Relaxed structures: LaZnSbO

One point defect at a time was put into LaZnSbO: O vacancy; Zn vacancy. The perfect cell has 32 atoms. Its lattice was held, and the atoms relaxed.

LaZnSbO (R-3m), relaxed in r2SCAN (VASP):
{"group": "R-3m", "cell": {"a": 4.271, "c": 33.587}, "sites": [["La", "6c", 0, 0, 0.1233], ["O", "6c", 0, 0, 0.1921], ["Sb", "6c", 0, 0, 0.3881], ["Zn", "6c", 0, 0, 0.3051]]}

LaZnSbO (R-3m), relaxed in PBEsol (VASP):
{"group": "R-3m", "cell": {"a": 4.224, "c": 33.254}, "sites": [["La", "6c", 0, 0, 0.1232], ["O", "6c", 0, 0, 0.1925], ["Sb", "6c", 0, 0, 0.3887], ["Zn", "6c", 0, 0, 0.3059]]}

A neutral O vacancy in LaZnSbO (R-3m), 32-atom cell, relaxed in r2SCAN (VASP):
{"group": "R3m", "cell": {"a": 8.543, "c": 33.587}, "sites": [["La", "3a", 0, 0, 0.1234], ["La", "3a", 0, 0, 0.8784], ["La", "9b", 0.0027, 0.5013, 0.877], ["La", "9b", 0.0232, 0.5116, 0.1228], ["O", "3a", 0, 0, 0.1927], ["O", "9b", 0.0026, 0.5013, 0.8081], ["O", "9b", 0.1707, 0.3413, 0.5245], ["Sb", "3a", 0, 0, 0.3846], ["Sb", "3a", 0, 0, 0.6113], ["Sb", "9b", 0.0029, 0.5014, 0.612], ["Sb", "9b", 0.004, 0.502, 0.3892], ["Zn", "3a", 0, 0, 0.3028], ["Zn", "3a", 0, 0, 0.694], ["Zn", "9b", 0.0017, 0.5009, 0.3063], ["Zn", "9b", 0.006, 0.503, 0.6953]]}

A neutral O vacancy in LaZnSbO (R-3m), 32-atom cell, relaxed in PBEsol (VASP):
{"group": "R3m", "cell": {"a": 8.449, "c": 33.254}, "sites": [["La", "3a", 0, 0, 0.1231], ["La", "3a", 0, 0, 0.8785], ["La", "9b", 0.0031, 0.5015, 0.8771], ["La", "9b", 0.0294, 0.5147, 0.1227], ["O", "3a", 0, 0, 0.1933], ["O", "9b", 0.0062, 0.5031, 0.8077], ["O", "9b", 0.1726, 0.3452, 0.5244], ["Sb", "3a", 0, 0, 0.384], ["Sb", "3a", 0, 0, 0.6098], ["Sb", "9b", 0.0043, 0.5021, 0.6116], ["Sb", "9b", 0.0079, 0.5039, 0.3904], ["Zn", "3a", 0, 0, 0.3025], ["Zn", "3a", 0, 0, 0.6917], ["Zn", "9b", 0.003, 0.5015, 0.3074], ["Zn", "9b", 0.0091, 0.5045, 0.6952]]}

A neutral Zn vacancy in LaZnSbO (R-3m), 32-atom cell, relaxed in r2SCAN (VASP):
{"group": "R3m", "cell": {"a": 8.543, "c": 33.587}, "sites": [["La", "3a", 0, 0, 0.1218], ["La", "3a", 0, 0, 0.8763], ["La", "9b", 0, 0.5, 0.8761], ["La", "9b", 0.0006, 0.5003, 0.1235], ["O", "3a", 0, 0, 0.1913], ["O", "3a", 0, 0, 0.8081], ["O", "9b", 0.0005, 0.5002, 0.8073], ["O", "9b", 0.1674, 0.3349, 0.5253], ["Sb", "3a", 0, 0, 0.3869], ["Sb", "3a", 0, 0, 0.6104], ["Sb", "9b", 0.0028, 0.5014, 0.6131], ["Sb", "9b", 0.027, 0.5135, 0.386], ["Zn", "3a", 0, 0, 0.3053], ["Zn", "9b", 0.0104, 0.5052, 0.3069], ["Zn", "9b", 0.0104, 0.5052, 0.6969]]}

A neutral Zn vacancy in LaZnSbO (R-3m), 32-atom cell, relaxed in PBEsol (VASP):
{"group": "R3m", "cell": {"a": 8.449, "c": 33.254}, "sites": [["La", "3a", 0, 0, 0.1214], ["La", "3a", 0, 0, 0.8764], ["La", "9b", 0.0004, 0.5002, 0.8763], ["La", "9b", 0.0012, 0.5006, 0.1235], ["O", "3a", 0, 0, 0.1914], ["O", "3a", 0, 0, 0.8077], ["O", "9b", 0.0012, 0.5006, 0.8068], ["O", "9b", 0.1674, 0.3347, 0.5258], ["Sb", "3a", 0, 0, 0.3875], ["Sb", "3a", 0, 0, 0.6098], ["Sb", "9b", 0.0024, 0.5012, 0.6127], ["Sb", "9b", 0.0361, 0.5181, 0.386], ["Zn", "3a", 0, 0, 0.3062], ["Zn", "9b", 0.0099, 0.5049, 0.3069], ["Zn", "9b", 0.0132, 0.5066, 0.6971]]}
